Relaxed surfaces of Na2NiS2 (Cmc21)

Miller indices refer to the conventional cell with roughly a = 3.3 Å, b = 10.1 Å, c = 10.4 Å. A slab's termination, or an adsorbate's site, needn't be the most stable one. Unless it was free, the lattice is the bulk crystal's, which may come from another functional.

A (001) slab (4 Na, 2 Ni and 4 S atoms), relaxed in r2SCAN+rVV10 with the first 4 atoms held:
10
Lattice="3.3412 0 0 1.6706 5.1316 0 0 0 23.2645" pbc="T T F"
S 1.671 2.943 10.346
Na 3.341 0.718 10.52
Na 3.341 3.359 12.744
S 3.341 0.51 13.293
Na 1.671 1.69 7.699
S 1.671 4.559 7.882
Ni 3.341 3.775 9.121
Ni 1.671 1.374 14.471
S 3.341 2.157 15.696
Na 1.671 4.389 15.842

A (130) slab (20 Na, 10 Ni and 20 S atoms), relaxed in r2SCAN+rVV10 with the first 16 atoms held:
50
Lattice="7.173 0 0 0 10.669 0 0 0 26.1042" pbc="T T F"
S 2.869 2.793 11.018
Na 3.018 0.021 11.163
S 5.777 10.516 11.523
S 4.069 5.181 12.191
Na 6.829 5.355 12.55
S 6.977 8.128 12.696
Ni 2.306 3.981 12.804
Na 4.907 2.245 13.009
Na 2.605 7.58 13.095
Ni 5.206 9.315 13.301
S 0.534 2.793 13.409
Na 0.683 0.021 13.554
S 3.442 10.516 13.914
S 1.735 5.181 14.581
Na 4.494 5.355 14.941
S 4.643 8.128 15.086
S 1.461 4.913 7.387
Na 4.191 5.498 7.531
S 4.546 8.23 7.898
Na 0.2 7.437 8.077
Na 2.4 2.377 8.209
Ni 6.883 4.063 8.153
S 5.145 2.813 8.569
Na 5.565 10.665 8.601
Ni 2.782 9.061 8.693
S 1.09 10.414 9.046
S 6.332 5.187 9.849
Na 1.983 5.291 10.082
Ni 4.621 3.982 10.416
S 2.059 8.048 10.397
Na 0.054 2.197 10.6
Na 4.953 7.648 10.623
Ni 0.373 9.305 10.912
Ni 7.139 3.971 15.192
Na 2.559 2.314 15.481
Na 0.285 7.531 15.504
S 5.452 2.714 15.707
Ni 2.891 9.317 15.689
Na 5.529 10.625 16.023
S 1.179 10.521 16.255
S 6.421 5.079 17.058
Ni 4.73 3.727 17.412
Na 1.947 5.33 17.503
S 2.367 8.148 17.535
Na 5.112 7.711 17.896
Na 0.139 2.103 18.027
Ni 0.628 9.397 17.951
S 2.966 2.895 18.207
Na 3.32 0.164 18.573
S 6.05 10.248 18.718

A (021) slab (12 Na, 6 Ni and 12 S atoms), relaxed in r2SCAN+rVV10 with the first 12 atoms held:
30
Lattice="3.3412 0 0 1.6706 11.839 0 0 0 28.2956" pbc="T T F"
Na 3.341 5.777 11.637
Na 1.671 2.517 12.035
S 3.341 11.767 13.049
Na 3.341 8.926 13.053
S 3.341 3.638 13.965
Ni 1.671 5.081 14.195
Ni 1.671 11.063 14.325
S 3.341 6.518 14.442
Na 1.671 1.657 15.379
S 3.341 10.343 15.596
Na 1.671 8.001 16.261
Na 3.341 4.741 16.659
Na 3.341 0.14 7.692
S 1.671 9.374 8.25
Na 1.671 6.668 8.539
S 1.671 1.399 9.346
Ni 3.341 2.859 9.501
Ni 3.341 8.829 9.599
S 1.671 4.292 9.766
Na 1.671 11.211 10.833
S 1.671 8.189 10.927
S 3.341 2.101 17.602
Na 1.671 11.155 17.645
S 1.671 5.821 18.659
Ni 1.671 1.454 18.922
Ni 3.341 7.276 18.893
S 1.671 8.727 19.056
Na 3.341 3.858 19.794
S 3.341 0.889 20.261
Na 3.341 10.442 20.476

A (011) slab (12 Na, 6 Ni and 12 S atoms), relaxed in r2SCAN+rVV10 with the first 10 atoms held:
30
Lattice="3.3412 0 0 0 14.8041 0 0 0 26.8538" pbc="T T F"
S 0 12.587 12.047
S 0 8.593 12.145
Ni 1.671 7.151 12.36
S 0 5.709 12.592
S 1.671 1.898 12.881
Na 1.671 10.57 13.41
Na 1.671 14.005 13.772
Ni 0 1.628 14.313
Na 1.671 4.269 14.554
Na 0 7.598 14.806
Na 0 0.463 7.675
S 1.671 4.998 8.441
Ni 0 3.566 8.678
S 1.671 2.111 8.931
S 0 13.002 9.143
Na 0 6.555 9.9
Na 0 10.515 10.215
Ni 1.671 12.841 10.59
Na 0 0.68 10.888
Na 1.671 3.965 11.095
S 1.671 1.347 15.801
S 1.671 12.085 15.797
Ni 0 10.666 16.108
S 0 5.437 16.388
S 1.671 9.227 16.35
Na 0 14.002 16.695
Na 0 2.955 17.511
Ni 1.671 5.293 17.848
Na 0 7.737 18.099
S 0 5.154 19.278
